Relaxed structures from a DFT study of Zr in place of Hf at the 180° domain wall on (010) in polar orthorhombic (Pca21) HfO2

They can include metastable forms and reference structures, such as a clean host or a free molecule. Learned potentials proposed many of the starting structures, and made any amorphous part.

The defect with the wall at one place (Hf71O144Zr), relaxed in r2SCAN+rVV10:
216
Lattice="5.0761 5.1789 0 -5.0761 5.1789 0 -0.0003 0.0001 44.8924" pbc="T T T"
O -1.273 1.525 -0.004
O 1.266 3.75 -0.004
O -1.272 4.019 -0.003
O 3.804 4.019 -0.004
O -3.811 6.244 -0.003
O 1.265 6.244 -0.003
O -1.273 6.704 -0.004
O 1.266 8.929 -0.004
Hf 0.07 2.505 1.196
Hf -2.468 5.265 1.196
Hf 2.608 5.265 1.196
Hf 0.07 7.684 1.196
O 1.813 1.873 2.202
O -0.725 5.897 2.202
O 4.351 5.897 2.202
O 1.813 7.052 2.202
O -0.818 3.342 2.798
O -3.356 4.428 2.798
O 1.72 4.428 2.798
O -0.818 8.521 2.798
Hf -2.555 2.742 3.845
Hf 2.521 2.742 3.845
Hf -0.017 5.028 3.845
Hf -0.017 10.207 3.845
O -1.27 1.388 4.807
O -3.808 6.381 4.807
O 1.268 6.381 4.807
O -1.27 6.567 4.807
O 1.269 3.802 5.199
O -1.269 3.968 5.199
O 3.807 3.968 5.199
O 1.269 8.981 5.199
Hf -0.003 2.428 6.161
Hf -2.541 5.342 6.161
Hf 2.536 5.342 6.161
Hf -0.002 7.606 6.161
O 1.832 1.906 7.136
O -0.706 5.863 7.136
O 4.37 5.863 7.136
O 1.833 7.085 7.136
O -0.705 3.273 7.849
O -3.243 4.496 7.849
O 1.833 4.496 7.849
O -0.705 8.452 7.849
Hf -2.54 2.752 8.823
Hf 2.536 2.753 8.823
Hf -0.002 5.017 8.823
Hf -0.002 10.196 8.823
O -1.268 1.378 9.786
O -3.806 6.391 9.786
O 1.27 6.391 9.786
O -1.268 6.557 9.785
O 1.269 3.792 10.177
O -1.269 3.978 10.177
O 3.807 3.978 10.177
O 1.269 8.971 10.177
Hf -0.016 2.438 11.139
Hf -2.554 5.331 11.139
Hf 2.522 5.331 11.139
Hf -0.016 7.617 11.139
O 1.721 1.838 12.187
O -0.817 5.931 12.187
O 4.259 5.931 12.187
O 1.721 7.017 12.187
O -0.723 3.307 12.783
O -3.261 4.462 12.783
O 1.815 4.462 12.783
O -0.723 8.486 12.783
Hf -2.466 2.675 13.787
Hf 2.61 2.675 13.787
Hf 0.072 5.094 13.787
Hf 0.072 10.273 13.787
O -1.27 1.43 14.989
O 1.268 3.654 14.988
O -1.27 4.115 14.988
O 3.806 4.115 14.988
O -3.808 6.339 14.989
O 1.268 6.339 14.989
O -1.27 6.609 14.988
O 1.268 8.833 14.988
Hf -0.074 2.675 16.189
Hf -2.613 5.093 16.189
Hf 2.463 5.093 16.189
Hf -0.074 7.854 16.189
O -1.819 3.305 17.193
O -4.357 4.463 17.192
O 0.719 4.463 17.193
O -1.819 8.484 17.192
O 0.812 1.839 17.791
O -1.726 5.929 17.791
O 3.35 5.929 17.791
O 0.812 7.018 17.791
Hf 0.014 0.153 18.838
Hf 0.014 5.332 18.838
Hf -2.524 7.616 18.838
Hf 2.552 7.616 18.838
O 1.267 3.793 19.797
O -1.271 3.975 19.797
O 3.805 3.975 19.797
O 1.267 8.972 19.797
O -1.272 1.375 20.193
O -3.81 6.393 20.193
O 1.266 6.393 20.193
O -1.272 6.554 20.193
Hf -0.001 2.754 21.152
Hf -2.54 5.014 21.152
Hf 2.537 5.015 21.152
Hf -0.001 7.933 21.152
O -1.847 3.266 22.119
O -4.386 4.503 22.119
O 0.692 4.502 22.119
O -1.847 8.445 22.119
O 0.698 1.911 22.846
O -1.839 5.857 22.846
O 3.237 5.856 22.847
O 0.699 7.09 22.845
Hf 0.008 0.169 23.818
Hf 0.009 5.349 23.815
Hf -2.531 7.599 23.816
Hf 2.547 7.599 23.816
O 1.275 3.816 24.754
O -1.262 3.952 24.753
O 3.813 3.951 24.755
O 1.276 8.995 24.751
O -1.264 1.362 25.181
O -3.801 6.407 25.18
O 1.274 6.407 25.18
O -1.264 6.542 25.18
Hf 0.006 2.762 26.117
Hf -2.527 5.009 26.116
Hf 2.542 5.008 26.117
Hf 0.007 7.937 26.116
O -1.849 3.264 27.084
O -4.381 4.508 27.073
O 0.685 4.511 27.08
O -1.842 8.447 27.089
O 0.694 1.926 27.818
O -1.854 5.853 27.822
O 3.211 5.857 27.821
O 0.682 7.102 27.824
Zr 0.008 0.165 28.783
Hf 0.004 5.35 28.787
Hf -2.532 7.6 28.789
Hf 2.542 7.598 28.789
O 1.27 3.819 29.723
O 3.804 3.947 29.735
O -1.267 3.953 29.725
O 1.276 8.988 29.735
O -1.272 1.367 30.157
O -3.801 6.413 30.159
O 1.269 6.404 30.152
O -1.266 6.54 30.153
Hf 0.003 2.761 31.09
Hf -2.533 5.008 31.092
Hf 2.54 5.01 31.092
Hf 0.002 7.936 31.094
O -1.848 3.265 32.059
O -4.389 4.506 32.056
O 0.687 4.507 32.056
O -1.851 8.442 32.06
O 0.686 1.917 32.794
O -1.85 5.853 32.793
O 3.225 5.852 32.794
O 0.689 7.095 32.794
Hf 0.003 0.171 33.758
Hf 0.003 5.349 33.759
Hf -2.536 7.598 33.759
Hf 2.542 7.598 33.759
O 1.271 3.817 34.697
O -1.267 3.953 34.697
O 3.809 3.953 34.697
O 1.271 8.995 34.696
O -1.267 1.364 35.122
O -3.805 6.405 35.122
O 1.271 6.405 35.122
O -1.267 6.543 35.122
Hf 0.005 2.759 36.06
Hf -2.534 5.01 36.06
Hf 2.543 5.01 36.06
Hf 0.005 7.938 36.059
O -1.841 3.268 37.031
O -4.38 4.5 37.031
O 0.697 4.5 37.031
O -1.842 8.447 37.031
O 0.689 1.913 37.757
O -1.849 5.856 37.757
O 3.227 5.856 37.757
O 0.689 7.092 37.757
Hf -0.004 0.165 38.724
Hf -0.005 5.344 38.724
Hf -2.543 7.604 38.724
Hf 2.533 7.604 38.724
O 1.263 3.804 39.684
O -1.275 3.965 39.684
O 3.801 3.965 39.684
O 1.263 8.983 39.684
O -1.274 1.386 40.08
O -3.812 6.383 40.08
O 1.264 6.383 40.08
O -1.274 6.565 40.08
Hf 0.011 2.742 41.038
Hf -2.527 5.027 41.038
Hf 2.549 5.027 41.039
Hf 0.011 7.921 41.038
O -1.729 3.34 42.086
O -4.267 4.428 42.086
O 0.809 4.429 42.086
O -1.729 8.519 42.086
O 0.716 1.874 42.684
O -1.822 5.895 42.684
O 3.254 5.895 42.684
O 0.716 7.053 42.684
Hf -0.078 0.086 43.688
Hf -0.078 5.265 43.688
Hf -2.616 7.683 43.688
Hf 2.46 7.683 43.688

The defect with the wall at one place (Hf71O144Zr), relaxed in r2SCAN+rVV10:
216
Lattice="5.0761 5.1789 0 -5.0761 5.1789 0 -0.0003 0.0001 44.8924" pbc="T T T"
O -1.315 1.525 0.002
O 1.224 3.749 0.003
O -1.314 4.019 0.004
O 3.762 4.019 0.003
O -3.853 6.243 0.002
O 1.223 6.243 0.003
O -1.315 6.704 0.002
O 1.224 8.928 0.003
Hf 0.027 2.504 1.203
Hf -2.51 5.264 1.203
Hf 2.566 5.264 1.203
Hf 0.028 7.683 1.203
O 1.772 1.874 2.207
O -0.766 5.895 2.207
O 4.31 5.895 2.207
O 1.772 7.052 2.207
O -0.859 3.34 2.806
O -3.397 4.428 2.806
O 1.679 4.429 2.806
O -0.859 8.518 2.806
Hf -2.6 2.742 3.853
Hf 2.476 2.742 3.853
Hf -0.062 5.026 3.853
Hf -0.062 10.205 3.853
O -1.315 1.385 4.811
O -3.853 6.382 4.812
O 1.223 6.383 4.812
O -1.315 6.565 4.812
O 1.224 3.804 5.207
O -1.314 3.964 5.207
O 3.762 3.965 5.207
O 1.224 8.983 5.207
Hf -0.046 2.425 6.167
Hf -2.585 5.343 6.167
Hf 2.492 5.343 6.167
Hf -0.046 7.604 6.167
O 1.799 1.913 7.134
O -0.74 5.856 7.134
O 4.337 5.855 7.134
O 1.799 7.092 7.133
O -0.748 3.268 7.86
O -3.286 4.501 7.861
O 1.79 4.501 7.861
O -0.747 8.446 7.861
Hf -2.595 2.759 8.831
Hf 2.482 2.759 8.831
Hf -0.057 5.009 8.83
Hf -0.057 10.189 8.832
O -1.324 1.363 9.766
O -3.861 6.407 9.769
O 1.214 6.405 9.767
O -1.323 6.541 9.769
O 1.215 3.816 10.195
O -1.322 3.951 10.194
O 3.753 3.951 10.195
O 1.216 8.996 10.196
Hf -0.055 2.421 11.131
Hf -2.591 5.35 11.132
Hf 2.479 5.349 11.131
Hf -0.054 7.596 11.132
O 1.794 1.911 12.103
O -0.734 5.846 12.094
O 4.332 5.849 12.088
O 1.8 7.094 12.099
O -0.73 3.256 12.839
O -3.258 4.501 12.836
O 1.806 4.505 12.837
O -0.741 8.432 12.833
Hf -2.59 2.76 13.804
Hf 2.484 2.758 13.804
Hf -0.052 5.008 13.802
Zr -0.057 10.193 13.798
O -1.325 1.369 14.75
O -3.852 6.411 14.749
O 1.218 6.405 14.74
O -1.318 6.539 14.737
O 1.218 3.819 15.168
O 3.752 3.944 15.173
O -1.318 3.953 15.167
O 1.224 8.991 15.172
Hf -0.051 2.422 16.108
Hf -2.588 5.348 16.107
Hf 2.485 5.35 16.107
Hf -0.052 7.597 16.105
O 1.804 1.917 17.073
O -0.735 5.851 17.07
O 4.342 5.851 17.07
O 1.8 7.093 17.073
O -0.736 3.263 17.809
O -3.272 4.506 17.809
O 1.802 4.505 17.808
O -0.734 8.44 17.809
Hf -2.591 2.759 18.774
Hf 2.487 2.76 18.774
Hf -0.052 5.009 18.773
Hf -0.051 10.187 18.772
O -1.319 1.362 19.71
O -3.857 6.405 19.711
O 1.219 6.405 19.712
O -1.319 6.541 19.711
O 1.219 3.815 20.137
O -1.319 3.953 20.137
O 3.757 3.953 20.137
O 1.219 8.994 20.137
Hf -0.053 2.42 21.074
Hf -2.591 5.348 21.074
Hf 2.485 5.348 21.074
Hf -0.053 7.599 21.075
O 1.794 1.911 22.045
O -0.744 5.857 22.045
O 4.332 5.857 22.045
O 1.794 7.09 22.045
O -0.737 3.266 22.772
O -3.275 4.502 22.772
O 1.801 4.502 22.772
O -0.737 8.445 22.772
Hf -2.582 2.754 23.739
Hf 2.494 2.754 23.739
Hf -0.044 5.014 23.739
Hf -0.044 10.193 23.739
O -1.311 1.375 24.698
O -3.849 6.393 24.698
O 1.227 6.393 24.698
O -1.311 6.554 24.698
O 1.226 3.793 25.094
O -1.312 3.975 25.094
O 3.764 3.975 25.094
O 1.226 8.972 25.094
Hf -0.059 2.437 26.053
Hf -2.597 5.331 26.053
Hf 2.479 5.331 26.053
Hf -0.059 7.616 26.053
O 1.68 1.839 27.1
O -0.858 5.929 27.1
O 4.218 5.929 27.1
O 1.681 7.018 27.1
O -0.764 3.305 27.699
O -3.302 4.463 27.698
O 1.774 4.463 27.698
O -0.764 8.484 27.698
Hf -2.509 2.675 28.702
Hf 2.567 2.675 28.702
Hf 0.029 5.093 28.702
Hf 0.029 10.272 28.702
O -1.313 1.429 29.903
O 1.225 3.654 29.903
O -1.313 4.114 29.903
O 3.763 4.114 29.903
O -3.851 6.339 29.902
O 1.225 6.339 29.902
O -1.313 6.608 29.903
O 1.225 8.833 29.903
Hf -0.118 2.675 31.103
Hf -2.656 5.094 31.103
Hf 2.42 5.094 31.103
Hf -0.118 7.854 31.103
O -1.861 3.307 32.108
O 3.215 3.307 32.108
O 0.677 4.462 32.108
O 0.677 9.641 32.108
O 0.77 1.838 32.704
O -1.768 5.93 32.705
O 3.308 5.93 32.705
O 0.77 7.017 32.704
Hf -0.03 0.151 33.752
Hf -0.03 5.33 33.752
Hf -2.568 7.617 33.752
Hf 2.508 7.617 33.752
O 1.223 3.791 34.714
O -1.315 3.977 34.714
O 3.761 3.977 34.714
O 1.223 8.97 34.714
O -1.317 1.377 35.106
O -3.855 6.391 35.106
O 1.221 6.391 35.106
O -1.317 6.556 35.106
Hf -0.045 2.752 36.068
Hf -2.583 5.016 36.068
Hf 2.493 5.016 36.068
Hf -0.045 7.931 36.068
O -1.88 3.273 37.042
O 3.196 3.273 37.042
O 0.658 4.495 37.042
O 0.658 9.674 37.042
O 0.658 1.906 37.756
O -1.88 5.862 37.755
O 3.196 5.862 37.755
O 0.658 7.085 37.756
Hf -0.045 0.162 38.73
Hf -0.045 5.341 38.73
Hf -2.584 7.606 38.73
Hf 2.493 7.606 38.73
O 1.221 3.801 39.692
O -1.317 3.967 39.692
O 3.759 3.967 39.692
O 1.221 8.98 39.692
O -1.316 1.387 40.084
O -3.854 6.38 40.084
O 1.222 6.38 40.084
O -1.316 6.566 40.084
Hf -0.031 2.741 41.046
Hf -2.569 5.027 41.046
Hf 2.507 5.027 41.046
Hf -0.031 7.92 41.046
O -1.769 3.341 42.094
O -4.307 4.427 42.094
O 0.769 4.427 42.094
O -1.769 8.52 42.094
O 0.676 1.872 42.69
O -1.862 5.896 42.69
O 3.214 5.896 42.69
O 0.676 7.051 42.69
Hf 2.418 2.504 43.695
Hf -0.119 5.264 43.695
Hf 4.957 5.264 43.694
Hf 2.418 7.683 43.694

The defect with the wall at one place (Hf71O144Zr), relaxed in r2SCAN+rVV10:
216
Lattice="5.0761 5.1789 0 -5.0761 5.1789 0 -0.0003 0.0001 44.8924" pbc="T T T"
Hf 0.071 2.505 1.195
Hf -2.467 5.265 1.195
Hf 2.609 5.265 1.195
Hf 0.071 7.683 1.195
O 1.814 1.873 2.2
O -0.724 5.896 2.2
O 4.352 5.896 2.2
O 1.814 7.052 2.2
O -0.816 3.341 2.796
O -3.354 4.428 2.796
O 1.722 4.428 2.796
O -0.816 8.52 2.796
Hf -2.554 2.741 3.844
Hf 2.522 2.741 3.844
Hf -0.016 5.028 3.844
Hf -0.016 10.207 3.844
O -1.269 1.388 4.806
O -3.807 6.381 4.806
O 1.269 6.381 4.806
O -1.269 6.567 4.806
O 1.27 3.802 5.198
O -1.268 3.967 5.198
O 3.809 3.967 5.198
O 1.27 8.981 5.198
Hf -0.001 2.427 6.16
Hf -2.539 5.342 6.16
Hf 2.537 5.342 6.16
Hf -0.001 7.606 6.16
O 1.833 1.906 7.134
O -0.705 5.863 7.134
O 4.372 5.863 7.134
O 1.834 7.085 7.134
O -0.704 3.273 7.847
O -3.243 4.496 7.847
O 1.834 4.496 7.847
O -0.705 8.452 7.847
Hf -2.539 2.752 8.821
Hf 2.537 2.752 8.822
Hf -0.001 5.017 8.822
Hf -0.001 10.196 8.821
O -1.268 1.378 9.784
O -3.806 6.391 9.784
O 1.271 6.391 9.784
O -1.267 6.557 9.784
O 1.27 3.792 10.176
O -1.268 3.977 10.176
O 3.808 3.977 10.176
O 1.27 8.971 10.176
Hf -0.015 2.438 11.137
Hf -2.554 5.331 11.137
Hf 2.522 5.331 11.137
Hf -0.015 7.617 11.137
O 1.722 1.838 12.186
O -0.816 5.931 12.186
O 4.26 5.931 12.185
O 1.723 7.017 12.185
O -0.722 3.307 12.782
O -3.26 4.462 12.781
O 1.816 4.462 12.781
O -0.722 8.486 12.782
Hf -2.465 2.675 13.786
Hf 2.611 2.675 13.786
Hf 0.073 5.094 13.786
Hf 0.073 10.273 13.786
O -1.27 1.43 14.988
O 1.269 3.655 14.987
O -1.27 4.115 14.987
O 3.807 4.115 14.986
O -3.807 6.34 14.987
O 1.269 6.34 14.987
O -1.269 6.609 14.988
O 1.269 8.834 14.987
Hf -0.074 2.676 16.187
Hf -2.613 5.093 16.188
Hf 2.464 5.094 16.187
Hf -0.074 7.856 16.187
O -1.82 3.305 17.191
O -4.359 4.465 17.191
O 0.718 4.465 17.191
O -1.82 8.483 17.19
O 0.81 1.841 17.791
O -1.728 5.929 17.792
O 3.348 5.928 17.792
O 0.81 7.02 17.791
Hf 0.014 0.153 18.839
Hf 0.014 5.333 18.836
Hf -2.525 7.617 18.837
Hf 2.552 7.616 18.837
O 1.267 3.795 19.797
O -1.27 3.975 19.795
O 3.805 3.974 19.797
O 1.268 8.973 19.794
O -1.273 1.375 20.193
O -3.81 6.395 20.193
O 1.265 6.396 20.192
O -1.272 6.555 20.192
Hf -0.002 7.932 21.15
Hf -0.003 2.757 21.151
Hf -2.536 5.016 21.15
Hf 2.534 5.015 21.151
O -1.847 3.269 22.121
O -4.38 4.506 22.11
O 0.687 4.508 22.117
O -1.842 8.451 22.125
O 0.701 1.921 22.845
O -1.847 5.859 22.849
O 3.218 5.863 22.846
O 0.688 7.098 22.851
Zr 0.008 0.164 23.816
Hf 0.003 5.349 23.819
Hf -2.532 7.602 23.821
Hf 2.541 7.601 23.821
O 1.268 3.818 24.757
O 3.802 3.949 24.768
O -1.268 3.955 24.759
O 1.275 8.987 24.768
O -1.274 1.368 25.188
O -3.802 6.413 25.19
O 1.268 6.404 25.183
O -1.267 6.541 25.184
Hf 0.002 2.761 26.122
Hf -2.535 5.009 26.125
Hf 2.538 5.011 26.125
Hf 0.001 7.936 26.127
O -1.851 3.265 27.091
O -4.392 4.508 27.087
O 0.685 4.508 27.089
O -1.853 8.442 27.092
O 0.686 1.918 27.827
O -1.851 5.853 27.826
O 3.224 5.853 27.826
O 0.687 7.096 27.827
Hf 0.003 0.172 28.79
Hf 0.004 5.35 28.791
Hf -2.535 7.598 28.792
Hf 2.543 7.599 28.792
O 1.271 3.818 29.727
O -1.267 3.952 29.728
O 3.809 3.952 29.727
O 1.271 8.997 29.726
O -1.267 1.362 30.155
O -3.805 6.407 30.155
O 1.272 6.408 30.156
O -1.267 6.541 30.156
Hf 0.004 2.761 31.091
Hf -2.535 5.009 31.091
Hf 2.542 5.009 31.091
Hf 0.004 7.94 31.091
O -1.851 3.263 32.056
O -4.389 4.507 32.056
O 0.687 4.507 32.056
O -1.851 8.442 32.056
O 0.686 1.918 32.794
O -1.852 5.852 32.794
O 3.225 5.852 32.794
O 0.686 7.096 32.793
Hf 0.003 0.171 33.758
Hf 0.003 5.35 33.758
Hf -2.535 7.598 33.758
Hf 2.541 7.598 33.758
O 1.271 3.817 34.695
O -1.267 3.952 34.695
O 3.809 3.953 34.696
O 1.271 8.996 34.695
O -1.267 1.364 35.121
O -3.805 6.406 35.121
O 1.271 6.406 35.121
O -1.267 6.543 35.121
Hf 0.005 2.759 36.059
Hf -2.533 5.01 36.059
Hf 2.543 5.01 36.059
Hf 0.005 7.938 36.058
O -1.842 3.268 37.029
O -4.38 4.501 37.029
O 0.696 4.501 37.029
O -1.842 8.447 37.03
O 0.688 1.913 37.756
O -1.85 5.856 37.756
O 3.227 5.856 37.756
O 0.688 7.092 37.756
Hf -0.004 0.165 38.723
Hf -0.004 5.344 38.723
Hf -2.542 7.604 38.723
Hf 2.534 7.604 38.723
O 1.263 3.804 39.682
O -1.275 3.965 39.682
O 3.802 3.965 39.683
O 1.263 8.983 39.683
O -1.274 1.386 40.078
O -3.812 6.383 40.078
O 1.264 6.383 40.078
O -1.274 6.565 40.078
Hf 0.011 2.742 41.037
Hf -2.527 5.027 41.037
Hf 2.549 5.027 41.037
Hf 0.011 7.921 41.037
O -1.729 3.34 42.084
O -4.267 4.429 42.084
O 0.809 4.429 42.084
O -1.729 8.519 42.084
O 0.716 1.875 42.683
O -1.822 5.895 42.683
O 3.254 5.895 42.683
O 0.716 7.053 42.683
Hf -0.077 0.086 43.686
Hf -0.077 5.265 43.687
Hf -2.615 7.683 43.687
Hf 2.461 7.683 43.686
O -1.273 1.525 44.887
O 1.266 3.75 44.887
O -1.272 4.019 44.887
O 3.804 4.019 44.887
O -3.81 6.244 44.887
O 1.266 6.244 44.887
O -1.272 6.704 44.887
O 1.266 8.929 44.887

The defect with the wall at one place (Hf71O144Zr), relaxed in r2SCAN+rVV10:
216
Lattice="5.0761 5.1789 0 -5.0761 5.1789 0 -0.0003 0.0001 44.8924" pbc="T T T"
Hf 0.07 2.504 1.194
Hf -2.468 5.265 1.194
Hf 2.608 5.265 1.194
Hf 0.071 7.683 1.194
O 1.815 1.874 2.199
O -0.723 5.895 2.199
O 4.353 5.895 2.199
O 1.815 7.053 2.199
O -0.816 3.34 2.797
O -3.354 4.428 2.797
O 1.723 4.429 2.797
O -0.816 8.519 2.797
Hf -2.555 2.742 3.844
Hf 2.521 2.742 3.844
Hf -0.017 5.027 3.844
Hf -0.017 10.205 3.844
O -1.27 1.386 4.803
O -3.808 6.382 4.804
O 1.268 6.382 4.803
O -1.27 6.565 4.804
O 1.269 3.803 5.199
O -1.269 3.965 5.199
O 3.807 3.965 5.199
O 1.269 8.982 5.199
Hf -0.001 2.425 6.158
Hf -2.539 5.343 6.158
Hf 2.537 5.343 6.158
Hf -0.001 7.604 6.158
O 1.843 1.912 7.126
O -0.695 5.856 7.126
O 4.381 5.856 7.126
O 1.843 7.091 7.126
O -0.702 3.268 7.851
O -3.24 4.5 7.851
O 1.836 4.5 7.851
O -0.702 8.447 7.851
Hf -2.547 2.757 8.822
Hf 2.529 2.757 8.822
Hf -0.009 5.01 8.822
Hf -0.009 10.189 8.822
O -1.276 1.364 9.763
O -3.814 6.403 9.762
O 1.262 6.403 9.763
O -1.276 6.543 9.762
O 1.263 3.813 10.185
O -1.275 3.953 10.185
O 3.801 3.953 10.185
O 1.263 8.992 10.185
Hf -0.009 2.42 11.125
Hf -2.547 5.347 11.124
Hf 2.529 5.347 11.124
Hf -0.009 7.599 11.124
O 1.837 1.91 12.096
O -0.702 5.857 12.097
O 4.375 5.857 12.096
O 1.836 7.088 12.097
O -0.694 3.266 12.822
O -3.232 4.5 12.821
O 1.844 4.501 12.822
O -0.694 8.445 12.821
Hf -2.538 2.753 13.789
Hf 2.538 2.753 13.789
Hf 0 5.014 13.789
Hf 0 10.192 13.788
O -1.268 1.374 14.749
O -3.806 6.392 14.749
O 1.271 6.392 14.75
O -1.267 6.554 14.75
O 1.27 3.792 15.144
O -1.268 3.975 15.144
O 3.808 3.974 15.144
O 1.27 8.97 15.144
Hf -0.015 2.436 16.103
Hf -2.554 5.33 16.103
Hf 2.523 5.33 16.103
Hf -0.016 7.615 16.104
O 1.725 1.838 17.15
O -0.815 5.929 17.152
O 4.262 5.929 17.152
O 1.723 7.015 17.152
O -0.72 3.305 17.748
O -3.259 4.461 17.748
O 1.819 4.461 17.75
O -0.721 8.482 17.75
Hf -2.464 2.674 18.752
Hf 2.61 2.674 18.753
Hf 0.077 5.092 18.751
Hf 0.074 10.271 18.754
O -3.808 6.34 19.95
O -1.271 1.43 19.956
O 1.27 3.654 19.956
O -1.267 4.115 19.951
O 3.807 4.113 19.954
O 1.266 6.34 19.954
O -1.272 6.609 19.959
O 1.271 8.833 19.953
Hf -0.078 2.68 21.157
Hf -2.603 5.1 21.15
Hf 2.463 5.094 21.153
Hf -0.073 7.855 21.154
O -4.351 4.472 22.15
O -1.819 3.314 22.162
O 0.717 4.473 22.157
O -1.808 8.497 22.17
O 0.819 1.851 22.752
O -1.73 5.936 22.759
O 3.336 5.942 22.754
O 0.804 7.029 22.764
Zr 0.012 0.146 23.801
Hf 0.01 5.335 23.807
Hf -2.526 7.62 23.809
Hf 2.549 7.62 23.809
O 1.26 3.796 24.767
O -1.276 3.98 24.768
O 3.794 3.974 24.78
O 1.267 8.965 24.778
O -1.283 1.383 25.168
O -3.812 6.4 25.167
O 1.26 6.393 25.162
O -1.277 6.555 25.163
Hf -0.007 2.756 26.123
Hf -2.545 5.016 26.126
Hf 2.529 5.018 26.127
Hf -0.008 7.932 26.128
O -1.85 3.271 27.095
O -4.39 4.504 27.092
O 0.687 4.504 27.093
O -1.851 8.448 27.097
O 0.694 1.913 27.819
O -1.842 5.86 27.819
O 3.232 5.859 27.82
O 0.696 7.091 27.819
Hf 0.002 0.171 28.789
Hf 0.003 5.349 28.79
Hf -2.536 7.601 28.791
Hf 2.542 7.601 28.791
O 1.269 3.817 29.729
O -1.268 3.955 29.729
O 3.808 3.955 29.729
O 1.27 8.996 29.728
O -1.269 1.365 30.154
O -3.807 6.407 30.154
O 1.269 6.407 30.154
O -1.269 6.543 30.154
Hf 0.002 2.761 31.092
Hf -2.536 5.011 31.091
Hf 2.54 5.011 31.091
Hf 0.002 7.94 31.091
O -1.852 3.264 32.056
O -4.39 4.507 32.057
O 0.686 4.507 32.057
O -1.852 8.443 32.057
O 0.686 1.918 32.793
O -1.852 5.853 32.794
O 3.224 5.853 32.793
O 0.686 7.097 32.793
Hf 0.003 0.172 33.758
Hf 0.003 5.351 33.758
Hf -2.535 7.599 33.758
Hf 2.541 7.599 33.758
O 1.27 3.818 34.696
O -1.267 3.953 34.696
O 3.809 3.953 34.696
O 1.27 8.997 34.696
O -1.268 1.365 35.121
O -3.806 6.406 35.121
O 1.27 6.406 35.121
O -1.268 6.544 35.121
Hf 0.004 2.76 36.058
Hf -2.534 5.011 36.059
Hf 2.542 5.011 36.058
Hf 0.004 7.939 36.058
O -1.842 3.269 37.029
O -4.38 4.502 37.03
O 0.696 4.502 37.03
O -1.842 8.448 37.03
O 0.688 1.914 37.756
O -1.85 5.857 37.756
O 3.226 5.857 37.756
O 0.688 7.093 37.756
Hf -0.005 0.166 38.723
Hf -0.005 5.344 38.723
Hf -2.543 7.605 38.723
Hf 2.533 7.605 38.723
O 1.263 3.805 39.683
O -1.275 3.966 39.683
O 3.801 3.966 39.683
O 1.263 8.984 39.683
O -1.274 1.387 40.078
O -3.812 6.383 40.078
O 1.264 6.383 40.078
O -1.274 6.566 40.078
Hf 0.011 2.743 41.037
Hf -2.527 5.027 41.037
Hf 2.549 5.027 41.037
Hf 0.011 7.922 41.037
O -1.728 3.341 42.084
O -4.266 4.429 42.085
O 0.81 4.429 42.085
O -1.728 8.52 42.084
O 0.716 1.874 42.682
O -1.822 5.896 42.682
O 3.254 5.896 42.682
O 0.716 7.053 42.682
Hf -0.078 0.086 43.686
Hf -0.077 5.265 43.686
Hf -2.616 7.683 43.686
Hf 2.461 7.683 43.686
O -1.273 1.525 44.887
O 1.266 3.75 44.887
O -1.272 4.019 44.887
O 3.804 4.019 44.887
O -3.811 6.244 44.887
O 1.265 6.244 44.887
O -1.273 6.704 44.887
O 1.266 8.929 44.887
